Relaxed structures: GaTaO4

Films of GaTaO4 with (010) faces were cut to different thicknesses. Each has the bulk's composition, and bare surfaces. Indices refer to the conventional cell of the ordered crystal (Pbcn). The in-plane lattice was held at the bulk's, and all atoms relaxed.

GaTaO4 (Pbcn), relaxed in PBEsol:
{"group": "Pbcn", "cell": {"a": 4.503, "b": 11.592, "c": 4.855}, "sites": [["Ga", "4c", 0, 0.0667, 0.75], ["O", "8d", 0.2304, 0.1916, 0.5751], ["O", "8d", 0.2416, 0.0602, 0.082], ["Ta", "4c", 0, 0.3291, 0.75]]}

GaTaO4 (Pbcn), relaxed in r2SCAN+D3(BJ):
{"group": "Pbcn", "cell": {"a": 4.494, "b": 11.561, "c": 4.841}, "sites": [["Ga", "4c", 0, 0.0667, 0.75], ["O", "8d", 0.2303, 0.191, 0.5757], ["O", "8d", 0.2411, 0.0597, 0.0816], ["Ta", "4c", 0, 0.3298, 0.75]]}

The (010) surface of GaTaO4 (Pbcn), 5.8 Å film, relaxed in HSE06:
12
Lattice="4.8469 0 0 0 4.5003 0 0 0 17.4417" pbc="T T F"
O 4.659 1.157 6.496
O 2.611 3.343 6.496
Ga 1.212 2.25 7.098
Ta 3.635 0 7.559
O 2.11 1.045 8.155
O 0.313 3.455 8.155
O 4.534 1.045 9.287
O 2.736 3.455 9.287
Ta 1.212 0 9.883
Ga 3.635 2.25 10.344
O 2.236 1.157 10.946
O 0.188 3.343 10.946

The (010) surface of GaTaO4 (Pbcn), 5.8 Å film, relaxed in PBEsol:
12
Lattice="4.8545 0 0 0 4.5028 0 0 0 17.4417" pbc="T T F"
O 4.665 1.162 6.491
O 2.617 3.341 6.491
Ga 1.214 2.251 7.1
Ta 3.641 0 7.562
O 2.112 1.046 8.167
O 0.315 3.456 8.167
O 4.54 1.046 9.275
O 2.742 3.456 9.275
Ta 1.214 0 9.88
Ga 3.641 2.251 10.342
O 2.238 1.162 10.951
O 0.189 3.341 10.951

The (010) surface of GaTaO4 (Pbcn), 5.8 Å film, relaxed in r2SCAN:
12
Lattice="4.8506 0 0 0 4.5044 0 0 0 17.4417" pbc="T T F"
O 4.664 1.161 6.49
O 2.611 3.344 6.49
Ga 1.213 2.252 7.097
Ta 3.638 0 7.555
O 2.113 1.049 8.156
O 0.312 3.455 8.156
O 4.538 1.049 9.286
O 2.738 3.455 9.286
Ta 1.213 0 9.886
Ga 3.638 2.252 10.344
O 2.239 1.161 10.951
O 0.186 3.344 10.951

The (010) surface of GaTaO4 (Pbcn), 5.8 Å film, relaxed in r2SCAN+D3(BJ):
12
Lattice="4.8409 0 0 0 4.4942 0 0 0 17.4417" pbc="T T F"
O 4.655 1.158 6.486
O 2.606 3.336 6.486
Ga 1.21 2.247 7.095
Ta 3.631 0 7.555
O 2.108 1.048 8.158
O 0.312 3.446 8.158
O 4.528 1.048 9.284
O 2.733 3.446 9.284
Ta 1.21 0 9.887
Ga 3.631 2.247 10.347
O 2.235 1.158 10.955
O 0.186 3.336 10.955

The (010) surface of GaTaO4 (Pbcn), 11.6 Å film, relaxed in HSE06:
24
Lattice="4.8469 0 0 0 4.5003 0 0 0 23.238" pbc="T T F"
O 0.034 0.931 6.463
O 2.389 3.57 6.463
Ga 1.212 2.25 7.12
Ta 3.635 0 7.492
O 2.537 1.439 8.101
O 4.734 3.061 8.101
O 4.834 0.773 9.363
O 2.436 3.727 9.363
Ga 3.635 2.25 9.602
Ta 1.212 0 10.612
O 2.556 1.43 10.977
O 4.714 3.071 10.977
O 0.133 0.821 12.261
O 2.291 3.68 12.261
Ta 3.635 2.25 12.626
Ga 1.212 0 13.636
O 2.411 1.477 13.875
O 0.013 3.023 13.875
O 0.113 0.811 15.137
O 2.31 3.689 15.137
Ta 1.212 2.25 15.746
Ga 3.635 0 16.118
O 2.458 1.32 16.775
O 4.813 3.181 16.775

The (010) surface of GaTaO4 (Pbcn), 11.6 Å film, relaxed in PBEsol:
24
Lattice="4.8545 0 0 0 4.5028 0 0 0 23.238" pbc="T T F"
O 0.036 0.929 6.465
O 2.391 3.574 6.465
Ga 1.214 2.251 7.122
Ta 3.641 0 7.505
O 2.533 1.441 8.117
O 4.749 3.062 8.117
O 4.832 0.765 9.358
O 2.45 3.737 9.358
Ga 3.641 2.251 9.607
Ta 1.214 0 10.612
O 2.554 1.434 10.987
O 4.727 3.069 10.987
O 0.127 0.818 12.251
O 2.3 3.685 12.251
Ta 3.641 2.251 12.626
Ga 1.214 0 13.631
O 2.405 1.486 13.88
O 0.022 3.017 13.88
O 0.105 0.811 15.121
O 2.322 3.692 15.121
Ta 1.214 2.251 15.733
Ga 3.641 0 16.116
O 2.464 1.323 16.773
O 4.818 3.18 16.773

The (010) surface of GaTaO4 (Pbcn), 11.6 Å film, relaxed in r2SCAN:
24
Lattice="4.8506 0 0 0 4.5044 0 0 0 23.238" pbc="T T F"
O 0.038 0.932 6.459
O 2.387 3.572 6.459
Ga 1.213 2.252 7.121
Ta 3.638 0 7.49
O 2.535 1.441 8.104
O 4.74 3.064 8.104
O 4.835 0.776 9.359
O 2.441 3.729 9.359
Ga 3.638 2.252 9.6
Ta 1.213 0 10.609
O 2.557 1.433 10.975
O 4.719 3.071 10.975
O 0.132 0.819 12.263
O 2.294 3.686 12.263
Ta 3.638 2.252 12.629
Ga 1.213 0 13.638
O 2.41 1.476 13.879
O 0.016 3.028 13.879
O 0.11 0.812 15.134
O 2.315 3.693 15.134
Ta 1.213 2.252 15.748
Ga 3.638 0 16.117
O 2.464 1.32 16.779
O 4.812 3.185 16.779

The (010) surface of GaTaO4 (Pbcn), 11.6 Å film, relaxed in r2SCAN+D3(BJ):
24
Lattice="4.8409 0 0 0 4.4942 0 0 0 23.238" pbc="T T F"
O 0.038 0.93 6.461
O 2.382 3.564 6.461
Ga 1.21 2.247 7.123
Ta 3.631 0 7.496
O 2.528 1.438 8.112
O 4.733 3.056 8.112
O 4.823 0.773 9.36
O 2.438 3.722 9.36
Ga 3.631 2.247 9.604
Ta 1.21 0 10.609
O 2.55 1.433 10.977
O 4.712 3.062 10.977
O 0.129 0.815 12.261
O 2.291 3.68 12.261
Ta 3.631 2.247 12.629
Ga 1.21 0 13.634
O 2.403 1.475 13.878
O 0.018 3.02 13.878
O 0.107 0.809 15.126
O 2.313 3.685 15.126
Ta 1.21 2.247 15.742
Ga 3.631 0 16.115
O 2.459 1.317 16.777
O 4.802 3.177 16.777

The (010) surface of GaTaO4 (Pbcn), 17.4 Å film, relaxed in HSE06:
36
Lattice="4.8469 0 0 0 4.5003 0 0 0 29.0343" pbc="T T F"
O 0.034 0.931 6.464
O 2.389 3.569 6.464
Ga 1.212 2.25 7.124
Ta 3.635 0 7.492
O 2.538 1.437 8.099
O 4.732 3.063 8.099
O 0.006 0.785 9.373
O 2.417 3.716 9.373
Ga 3.635 2.25 9.583
Ta 1.212 0 10.646
O 2.625 1.371 10.972
O 4.645 3.129 10.972
O 0.312 0.975 12.282
O 2.111 3.525 12.282
Ta 3.635 2.25 12.572
Ga 1.212 0 13.72
O 2.821 1.093 13.842
O 4.45 3.408 13.842
O 0.397 1.093 15.193
O 2.026 3.408 15.193
Ga 3.635 0 15.315
Ta 1.212 2.25 16.462
O 2.736 0.975 16.752
O 4.534 3.525 16.752
O 0.202 1.371 18.062
O 2.222 3.129 18.062
Ta 3.635 0 18.388
Ga 1.212 2.25 19.452
O 2.429 0.785 19.661
O 4.841 3.716 19.661
O 0.115 1.437 20.936
O 2.309 3.063 20.936
Ta 1.212 0 21.542
Ga 3.635 2.25 21.911
O 2.457 0.931 22.57
O 4.813 3.569 22.57

The (010) surface of GaTaO4 (Pbcn), 17.4 Å film, relaxed in PBEsol:
36
Lattice="4.8545 0 0 0 4.5028 0 0 0 29.0343" pbc="T T F"
O 0.036 0.929 6.463
O 2.392 3.574 6.463
Ga 1.214 2.251 7.121
Ta 3.641 0 7.504
O 2.533 1.439 8.112
O 4.749 3.064 8.112
O 4.851 0.776 9.365
O 2.431 3.727 9.365
Ga 3.641 2.251 9.582
Ta 1.214 0 10.645
O 2.626 1.373 10.977
O 4.656 3.13 10.977
O 0.313 0.976 12.274
O 2.114 3.527 12.274
Ta 3.641 2.251 12.566
Ga 1.214 0 13.718
O 2.824 1.095 13.844
O 4.458 3.408 13.844
O 0.397 1.095 15.19
O 2.031 3.408 15.19
Ga 3.641 0 15.316
Ta 1.214 2.251 16.468
O 2.74 0.976 16.76
O 4.541 3.527 16.76
O 0.199 1.373 18.058
O 2.229 3.13 18.058
Ta 3.641 0 18.39
Ga 1.214 2.251 19.452
O 2.424 0.776 19.669
O 0.003 3.727 19.669
O 0.106 1.439 20.922
O 2.321 3.064 20.922
Ta 1.214 0 21.53
Ga 3.641 2.251 21.913
O 2.463 0.929 22.571
O 4.819 3.574 22.571

The (010) surface of GaTaO4 (Pbcn), 17.4 Å film, relaxed in r2SCAN:
36
Lattice="4.8506 0 0 0 4.5044 0 0 0 29.0343" pbc="T T F"
O 0.038 0.933 6.458
O 2.387 3.571 6.458
Ga 1.213 2.252 7.124
Ta 3.638 0 7.488
O 2.537 1.438 8.101
O 4.739 3.066 8.101
O 0.005 0.788 9.367
O 2.42 3.716 9.367
Ga 3.638 2.252 9.579
Ta 1.213 0 10.642
O 2.629 1.371 10.968
O 4.647 3.133 10.968
O 0.315 0.977 12.284
O 2.11 3.527 12.284
Ta 3.638 2.252 12.573
Ga 1.213 0 13.72
O 2.82 1.093 13.845
O 4.456 3.411 13.845
O 0.395 1.093 15.189
O 2.031 3.411 15.189
Ga 3.638 0 15.314
Ta 1.213 2.252 16.461
O 2.74 0.977 16.75
O 4.536 3.527 16.75
O 0.204 1.371 18.067
O 2.221 3.133 18.067
Ta 3.638 0 18.392
Ga 1.213 2.252 19.455
O 2.43 0.788 19.667
O 4.845 3.716 19.667
O 0.112 1.438 20.934
O 2.314 3.066 20.934
Ta 1.213 0 21.546
Ga 3.638 2.252 21.91
O 2.464 0.933 22.576
O 4.812 3.571 22.576

The (010) surface of GaTaO4 (Pbcn), 17.4 Å film, relaxed in r2SCAN+D3(BJ):
36
Lattice="4.8409 0 0 0 4.4942 0 0 0 29.0343" pbc="T T F"
O 0.038 0.931 6.465
O 2.382 3.563 6.465
Ga 1.21 2.247 7.131
Ta 3.631 0 7.499
O 2.529 1.435 8.113
O 4.732 3.059 8.113
O 0.004 0.786 9.372
O 2.417 3.708 9.372
Ga 3.631 2.247 9.588
Ta 1.21 0 10.647
O 2.624 1.368 10.975
O 4.637 3.126 10.975
O 0.315 0.975 12.288
O 2.106 3.519 12.288
Ta 3.631 2.247 12.578
Ga 1.21 0 13.721
O 2.813 1.091 13.849
O 4.449 3.403 13.849
O 0.392 1.091 15.185
O 2.028 3.403 15.185
Ga 3.631 0 15.313
Ta 1.21 2.247 16.457
O 2.735 0.975 16.747
O 4.526 3.519 16.747
O 0.203 1.368 18.06
O 2.217 3.126 18.06
Ta 3.631 0 18.387
Ga 1.21 2.247 19.446
O 2.424 0.786 19.662
O 4.837 3.708 19.662
O 0.109 1.435 20.921
O 2.311 3.059 20.921
Ta 1.21 0 21.535
Ga 3.631 2.247 21.903
O 2.458 0.931 22.569
O 4.803 3.563 22.569
